Relaxed structures: HfSb on amorphous Al2O3

The learned potential PET-MAD made the oxide and the electrode by melting and quenching. DFT then relaxed the atoms toward forces of 0.1 eV/Å.

A periodic stack of oxide and electrode (Al58Hf24O87Sb23), relaxed in r2SCAN:
192
Lattice="10.5 0 0 0 10.5 0 0 0 27.3529" pbc="T T T"
Al 8.713 8.883 0.003
Al 0.445 0.607 0.136
O 5.902 3.466 0.151
O 6.316 5.86 0.243
O 3.467 4.327 0.343
O 9.084 5.189 0.32
O 3.975 1.408 0.431
Al 5.686 1.769 0.46
Al 2.932 5.981 0.468
Al 2.848 2.726 0.716
Al 7.396 4.433 0.681
Al 3.583 10.185 0.764
O 1.251 6.338 0.888
O 1.804 10.04 0.924
Al 5.884 7.427 1.023
Al 1.191 8.265 0.977
O 9.926 8.499 1.33
Al 10.228 5.693 1.537
O 4.176 6.813 1.53
O 10.253 1.496 1.662
O 4.896 9.672 1.759
O 6.34 1.409 2.054
O 2.443 2.61 2.439
O 7.465 4.24 2.466
O 6.681 7.876 2.506
O 0.333 4.37 2.568
O 2.112 7.948 2.616
Al 0.676 2.625 2.673
O 9.189 6.564 2.691
Al 6.344 10.032 2.707
O 8.184 10.032 2.7
Al 9.175 0.955 3.139
Al 8.981 8.405 3.069
Al 6.633 2.787 3.16
Al 3.455 6.769 3.168
O 2.838 5.158 3.528
Al 8.191 5.454 3.706
O 0.069 1.683 4.041
O 7.987 2.047 3.997
O 5.101 3.143 3.965
Al 3.213 3.368 3.951
O 10.362 9.305 4.048
Al 1.349 8.401 4.097
Al 0.879 5.082 4.248
Al 6.303 7.682 4.241
O 6.068 9.556 4.422
O 4.429 7.415 4.527
O 6.652 5.878 4.556
O 8.135 7.922 4.628
O 9.553 4.973 4.725
O 1.597 3.565 4.924
O 1.125 6.792 4.858
O 2.459 9.228 5.132
O 3.474 1.763 5.165
Al 0.616 2.253 5.64
Al 5.007 2.503 5.745
Al 10.238 10.007 5.805
O 8.746 0.336 5.892
Al 8.108 2.028 5.868
Al 2.902 0.288 5.983
Al 3.696 8.173 6.021
O 6.317 1.366 6.134
Al 6.129 10.069 6.135
O 1.12 0.626 6.221
O 7.549 3.791 6.168
Al 6.425 5.172 6.242
O 4.886 4.152 6.382
Al 8.389 7.869 6.361
O 9.719 2.837 6.459
Al 9.219 4.611 6.468
O 4.366 9.784 6.54
O 10.104 8.384 6.607
Al 0.778 6.976 6.661
O 7.953 6.218 6.926
O 6.923 8.675 6.992
O 0.087 5.499 7.117
O 2.405 7.538 7.171
Hf 4.465 4.801 8.334
Sb 3.548 2.027 8.545
Hf 6.528 6.983 8.488
Hf 3.218 7.559 9.08
Sb 8.791 1.676 9.623
Sb 1.933 5.091 10.017
Sb 9.083 7.418 10.063
Sb 1.413 9.662 10.075
Hf 1.021 2.247 10.242
Sb 6.345 4.616 10.468
Sb 5.564 8.611 10.624
Hf 3.848 0.26 10.693
Hf 9.227 4.694 11.135
Hf 3.899 3.095 11.332
Hf 6.808 0.88 11.543
Hf 9.617 9.897 11.66
Hf 1.045 7.282 11.777
Hf 4.019 6.011 11.988
Hf 7.291 6.886 12.327
Sb 9.444 2.169 12.618
Hf 1.711 1.108 12.824
Hf 1.332 4.317 12.837
Hf 6.704 3.494 13.239
Sb 4.604 1.218 13.364
Hf 4.779 8.648 13.521
Sb 7.662 9.499 13.717
Sb 9.552 5.83 13.817
Sb 0.762 9.042 14.032
Sb 5.577 5.878 14.399
Hf 3.622 3.689 14.545
Hf 2.506 6.722 14.651
Sb 1.04 2.534 15.342
Hf 2.835 0.119 15.529
Sb 8.032 2.57 15.633
Hf 6.062 0.479 15.704
Hf 9.702 0.195 15.755
Hf 7.283 7.642 15.824
Sb 4.453 8.377 16.476
Hf 6.017 4.253 16.781
Sb 8.942 5.47 16.957
Sb 3.288 5.142 17.177
Sb 4.142 2.026 17.337
Sb 0.874 7.154 17.705
Sb 7.686 9.61 17.741
Sb 1.178 10.039 17.878
Hf 6.819 1.528 19.287
Sb 7.511 4.293 19.291
O 3.435 8.662 20.049
O 8.357 1.017 20.248
O 0.426 2.3 20.391
Al 0.727 6.63 20.398
O 6.465 7.196 20.502
O 5.612 1.788 20.735
Al 4.794 7.845 20.671
Al 2.004 9.408 20.702
Al 9.982 0.957 20.823
O 1.607 5.141 20.752
O 4.309 6.063 20.904
O 0.179 9.804 20.906
Al 5.955 5.4 21.084
O 9.639 7.069 21.19
Al 0.827 3.619 21.365
Al 7.894 7.104 21.504
Al 3.222 4.799 21.564
O 1.48 7.779 21.672
O 2.496 3.147 21.957
Al 10.029 8.665 22.106
O 5.213 8.973 22.054
O 2.608 10.398 22.116
O 4.89 4.004 22.377
O 8.154 8.614 22.43
Al 5.706 2.094 22.451
O 7.099 5.816 22.5
O 9.772 1.129 22.603
O 10.367 4.287 22.639
Al 2.667 1.585 22.742
O 6.931 0.684 22.827
Al 6.698 9.472 22.93
Al 4.061 9.803 23.143
O 3.045 5.667 23.193
Al 2.1 7.158 23.223
O 4.336 1.187 23.287
Al 8.273 1.701 23.262
O 7.15 3.067 23.266
O 0.089 9.288 23.671
Al 7.15 4.727 23.885
Al 4.167 4.518 23.982
O 1.478 1.673 24.094
Al 10.361 5.208 24.052
O 3.122 8.414 24.051
Al 0.049 0.535 24.202
O 0.668 6.791 24.204
O 5.769 9.371 24.451
O 8.665 5.017 24.77
O 8.958 1.365 24.863
O 5.657 4.865 24.927
O 3.285 3.54 25.079
Al 0.299 8.517 25.306
Al 1.714 2.889 25.372
O 0.424 4.135 25.449
Al 3.279 8.044 25.792
O 0.556 10.368 25.825
O 9.303 8.063 25.995
Al 9.344 4.237 26.222
Al 5.899 9.632 26.156
O 3.83 6.423 26.311
Al 8.188 1.333 26.419
O 6.473 0.799 26.545
O 1.675 8.094 26.503
O 4.182 9.328 26.614
Al 5.047 4.889 26.676
O 8.309 3.013 26.933
O 1.481 2.2 27.042
O 9.038 0.135 27.323
O 6.854 8.617 27.288

A periodic stack of oxide and electrode (Al58Hf24O87Sb23), relaxed in r2SCAN:
192
Lattice="10.5 0 0 0 10.5 0 0 0 27.1894" pbc="T T T"
O 10.418 7.107 0.084
O 4.775 2.033 0.158
O 4.077 4.897 0.158
O 6.898 3.881 0.322
Al 6.047 8.267 0.262
O 5.882 9.962 0.363
O 0.574 1.369 0.593
Al 5.238 3.688 0.645
Al 0.78 3.126 0.692
O 7.73 7.874 0.743
O 4.614 7.391 0.829
Al 2.535 4.989 1.007
Al 5.742 0.906 1.232
O 0.612 9.34 1.173
Al 8.059 3.248 1.404
O 9.818 3.687 1.518
O 7.469 1.527 1.669
O 2.304 3.348 1.669
Al 0.447 7.61 1.838
O 1.805 6.316 1.902
Al 0.877 0.347 2.055
O 4.966 3.762 2.432
O 9.377 6.705 2.496
O 6.287 6.502 2.606
Al 4.652 7.281 2.595
Al 7.779 7.533 2.612
O 4.776 1.183 2.724
O 2.362 0.805 2.838
Al 3.429 2.501 2.812
Al 8.222 0.462 2.862
O 7.908 4.252 2.873
Al 9.581 4.963 2.92
O 4.518 8.901 3.039
O 7.629 9.311 3.034
O 9.985 0.576 3.106
Al 6.236 4.811 3.159
Al 3.784 10.356 3.43
O 0.976 7.943 3.638
O 3.761 6.213 3.702
Al 1.912 6.32 3.743
O 0.531 5.055 3.936
O 2.77 3.125 4.387
O 7.927 0.975 4.517
O 7.587 7.433 4.672
Al 9.915 0.568 4.941
O 6.353 4.933 4.864
Al 7.561 9.172 4.886
Al 0.255 8.544 5.219
O 3.685 10.343 5.17
O 9.228 9.481 5.273
O 10.194 2.209 5.441
Al 1.282 2.97 5.531
O 2.116 6.133 5.527
O 0.995 10.199 5.545
O 9.035 4.994 5.576
Al 7.604 5.999 5.638
Al 3.872 6.158 5.62
Al 6.791 1.335 5.806
O 5.347 2.324 5.756
Al 0.339 5.662 5.795
Al 3.768 2.969 5.873
O 6.348 10.029 5.944
O 4.671 7.607 6.09
O 10.336 7.242 6.208
Al 4.687 9.306 6.286
Al 2.436 0.252 6.417
Al 6.131 3.979 6.355
O 4.325 4.554 6.39
O 2.442 2.021 6.539
O 7.591 2.801 6.492
Al 9.301 3.473 6.547
O 0.605 4.134 6.636
O 6.868 5.458 7.185
O 3.586 9.999 7.56
Hf 7.186 5.97 9.109
Sb 0.699 0.826 9.169
Sb 8.845 8.189 9.202
Sb 8.942 3.689 9.303
Sb 1.786 7.586 9.252
Hf 3.236 10.04 9.631
Sb 5.746 1.494 9.714
Hf 8.448 0.5 10.002
Sb 5.682 8.481 9.99
Sb 1.763 3.998 10.373
Sb 4.759 5.493 10.632
Hf 10.252 6.039 10.714
Hf 0.24 9.179 11.258
Hf 6.975 3.868 11.409
Hf 3.812 2.482 11.582
Hf 10.187 2.22 11.712
Hf 2.632 7.326 12.071
Hf 7.441 7.27 12.051
Sb 2.393 0.17 12.41
Hf 5.484 10.171 12.351
Sb 8.421 10.208 12.728
Sb 9.1 4.89 13.075
Hf 1.368 4.121 13.297
Hf 4.333 4.84 13.444
Hf 10.165 7.578 13.63
Sb 5.959 2.501 13.68
Sb 5.055 7.618 13.72
Hf 0.163 0.34 14.434
Hf 8.711 2.456 14.579
Hf 3.244 1.906 14.671
Hf 2.554 9.062 14.839
Hf 6.893 5.508 14.854
Sb 2.053 6.276 14.99
Hf 7.521 8.737 15.072
Sb 5.188 10.449 15.392
Hf 9.755 5.522 15.928
Sb 0.878 2.834 15.957
Sb 4.334 4.351 16.391
Sb 10.433 8.607 16.357
Hf 4.561 7.333 16.538
Sb 8.601 0.428 16.977
Sb 7.302 3.627 17
Sb 7.241 6.992 17.461
Sb 3.177 9.777 17.553
Hf 6.137 9.541 17.992
Hf 9.685 2.973 18.205
Sb 10.293 5.628 18.677
O 4.035 7.338 20.018
O 5.756 9.867 20.07
O 9.153 2.634 20.199
O 2.386 4.71 20.327
O 6.316 2.349 20.709
Al 2.857 6.298 20.697
O 1.157 1.961 20.827
Al 7.745 3.467 20.79
O 1.281 7.215 20.833
Al 4.445 8.814 20.764
O 7.709 5.269 20.88
Al 9.12 6.406 20.894
O 2.883 9.786 20.914
O 0.071 10.136 21.044
Al 6.554 0.602 21.062
Al 1.345 8.908 21.144
Al 9.979 1.428 21.262
O 3.548 2.221 21.278
Al 2.112 3.391 21.294
O 8.527 7.977 21.284
O 8.262 0.479 21.372
Al 2.445 0.878 21.469
O 5.069 4.758 21.611
Al 4.988 3.058 21.693
Al 9.07 9.473 21.81
Al 6.581 5.227 22.257
O 9.955 6.016 22.488
O 4.83 8.463 22.459
O 5.753 0.484 22.64
O 7.508 3.601 22.649
O 2.876 6.399 22.553
Al 1.126 6.794 22.781
O 10.07 2.175 22.941
O 1.131 8.568 22.889
O 1.89 0.63 23.141
O 2.057 3.539 23.119
O 6.217 6.466 23.415
Al 4.279 6.949 23.47
O 9.416 9.815 23.53
O 4.949 2.997 23.566
Al 8.682 2.867 23.799
Al 5.156 9.606 23.818
Al 0.69 9.934 23.945
Al 5.926 1.609 24.008
Al 1.255 2.093 24.012
Al 3.478 3.863 24.233
Al 9.601 5.74 24.225
O 7.655 1.494 24.519
O 0.769 6.224 24.55
O 6.871 9.182 24.45
O 4.031 5.515 24.743
Al 6.978 7.411 24.654
O 4.002 8.418 24.707
O 9.214 4.171 24.776
Al 8.29 10.284 24.797
O 4.865 0.559 24.937
O 0.398 0.959 25.127
O 8.628 7.037 25.127
O 2.776 2.536 25.284
O 1.054 9.041 25.458
Al 2.733 8.783 25.907
O 5.938 7.153 26.021
Al 3.71 1.229 26.103
Al 1.087 6.278 26.245
O 9.136 9.723 26.283
Al 4.328 6.394 26.39
O 2.632 7.081 26.486
Al 0.508 10.393 26.604
Al 9.009 7.967 26.694
O 2.763 10.382 26.672
O 1.272 4.632 26.962

A periodic stack of oxide and electrode (Al58Hf24O87Sb23), relaxed in r2SCAN:
192
Lattice="10.5 0 0 0 10.5 0 0 0 28.639" pbc="T T T"
O 8.083 9.899 0.063
Al 3.842 1.531 0.282
O 4.754 3.073 0.252
O 5.84 7.794 0.519
O 5.167 0.2 0.557
Al 9.456 5.565 0.557
Al 2.255 5.685 0.617
Al 4.547 9.054 0.715
O 8.839 3.868 0.804
Al 6.374 3.497 0.853
Al 9.888 9.835 0.859
Al 6.872 0.278 0.995
O 9.986 1.078 1.015
O 7.263 1.983 1.026
O 0.59 5.256 1.067
O 8.363 6.692 1.123
O 1.278 9.762 1.065
O 2.357 7.331 1.263
Al 1.352 1.052 1.55
Al 6.8 6.769 1.747
Al 9.054 2.352 1.816
O 5.962 5.072 1.76
O 3.164 1.558 2.068
O 2.753 4.752 2.136
O 4.024 9.133 2.396
O 9.463 9.17 2.424
O 0.486 2.693 2.524
Al 1.034 4.387 2.624
O 6.787 10.026 2.625
Al 4.415 4.97 2.751
Al 2.989 7.766 2.879
O 1.04 0.308 3.338
O 4.316 6.633 3.322
O 8.287 2.21 3.358
O 7.022 7.528 3.365
Al 5.189 9.873 3.547
Al 3.787 2.189 3.609
Al 8.075 9.124 3.614
Al 0.339 9.205 3.594
O 5.175 1.093 3.928
O 4.706 3.692 3.875
O 0.224 4.871 4.029
O 1.676 8.06 4.037
Al 0.791 1.839 4.117
Al 6.964 1.542 4.256
Al 5.636 7.194 4.481
O 2.31 2.668 4.555
O 9.514 8.777 4.744
O 5.119 8.775 4.856
O 7.736 0.063 4.962
O 5.956 5.693 5.334
O 10.411 1.319 5.515
O 6.655 2.683 5.558
O 2.357 5.759 5.643
Al 10.367 5.044 5.7
Al 5.396 3.986 5.805
Al 1.639 7.331 5.823
Al 2.465 4.033 5.907
Al 8.99 0.415 6.158
O 8.708 4.648 6.171
O 10.475 6.731 6.222
Al 9.292 8.034 6.343
Al 7.298 5.753 6.541
O 3.944 3.578 6.573
O 0.796 3.724 6.612
O 7.743 7.377 6.612
Al 7.781 3.244 6.791
O 1.649 8.685 6.905
Al 0.194 2.13 7.121
O 9.538 9.587 7.207
O 8.838 1.933 7.255
O 6.556 4.377 7.389
Al 0.728 9.739 7.921
O 0.955 0.941 8.064
Sb 2.049 5.488 10.049
Sb 0.205 8.55 10.567
Sb 6.972 6.691 10.74
Sb 7.621 3.818 10.776
Hf 9.869 5.788 10.973
Hf 4.751 4.711 11.059
Sb 3.825 2.113 11.64
Sb 5.74 9.501 12.364
Sb 8.268 0.615 12.59
Hf 1.947 4.354 12.64
Sb 3.129 7.968 12.713
Hf 8.353 8.266 12.996
Hf 9.409 3.359 13.058
Hf 6.179 2.488 13.333
Hf 0.62 9.252 13.315
Hf 7.288 5.367 13.36
Sb 1.243 1.716 13.742
Sb 10.333 6.092 13.722
Sb 4.552 4.974 13.931
Hf 3.714 0.195 14.001
Hf 2.32 6.079 15.231
Hf 4.769 7.787 15.181
Hf 6.684 9.988 15.193
Hf 9.323 1.085 15.264
Sb 7.519 7.092 15.631
Hf 0.36 3.854 15.748
Sb 5.033 1.879 15.929
Sb 8.064 3.675 15.907
Sb 2.075 8.967 15.963
Hf 9.7 8.846 16.223
Hf 2.085 1.349 16.57
Hf 5.599 4.844 16.733
Sb 2.832 4.027 17.394
Hf 4.255 10.029 17.389
Sb 0.529 6.421 17.537
Hf 7.295 0.986 17.643
Hf 3.384 6.941 17.842
Sb 10.172 1.089 18.014
Hf 6.291 8.178 17.966
Hf 8.393 5.786 18.343
Sb 8.765 8.874 19.035
Hf 1.114 8.947 19.056
Sb 7.108 3.393 19.304
Sb 2.685 0.727 19.56
Hf 4.314 3.031 19.61
Sb 5.435 6.045 19.584
Sb 5.569 0.188 20.003
O 9.238 5.701 20.31
Al 9.969 7.14 21.144
O 0.865 8.325 21.125
Al 9.97 4.492 21.389
O 3.67 3.631 21.454
O 0.399 2.973 21.572
O 0.54 5.778 21.964
Al 2.159 2.758 22.179
Al 4.965 4.969 22.191
O 8.748 7.876 22.247
O 8.86 0.664 22.255
O 6.58 5.955 22.324
O 8.727 3.819 22.509
Al 9.596 2.16 22.593
O 2.084 1.107 22.672
O 3.701 6.107 22.833
Al 1.408 8.744 22.767
Al 8.92 9.578 22.893
Al 1.961 5.665 23.04
O 3.073 9.196 23.048
Al 7.433 4.745 23.282
Al 7.222 7.371 23.278
O 5.892 3.874 23.46
O 2.001 3.96 23.519
Al 3.399 0.474 23.601
O 0.076 9.515 23.637
O 1.653 7.235 23.843
Al 3.778 7.693 23.853
O 5.559 7.866 23.861
O 7.605 9.155 24.018
O 3.881 2.168 24.146
O 9.85 2.195 24.354
O 7.96 6.045 24.444
Al 5.489 2.65 24.742
O 4.593 10.305 24.743
Al 6.034 9.308 24.803
O 6.955 1.79 25.146
Al 2.987 3.65 25.063
O 10.464 5.185 25.294
Al 0.154 9.493 25.411
Al 8.611 1.491 25.51
Al 0.064 3.42 25.48
O 2.663 5.457 25.46
Al 1.16 6.546 25.598
O 3.499 7.99 25.618
O 10.259 7.735 25.651
Al 9.011 6.4 25.89
O 1.656 2.787 25.97
O 4.589 3.638 25.957
O 1.576 10.303 26.031
O 9.163 10.337 26.032
Al 3.953 9.658 26.438
O 9.249 2.773 26.622
O 5.755 9.088 26.572
Al 3.456 6.521 26.728
O 7.891 7.618 26.783
Al 2.071 1.286 26.883
O 5.253 6.211 26.879
O 3.776 0.872 27.085
Al 8.742 9.072 27.302
O 9.159 5.416 27.427
O 1.722 6.964 27.352
Al 6.224 7.564 27.369
Al 4.941 4.409 27.504
Al 8.418 3.843 27.695
O 6.717 4.1 27.824
O 3.388 8.893 28.045
O 3.428 5.225 28.078
O 10.296 8.759 28.093
Al 1.643 8.442 28.529
O 1.986 1.681 28.586
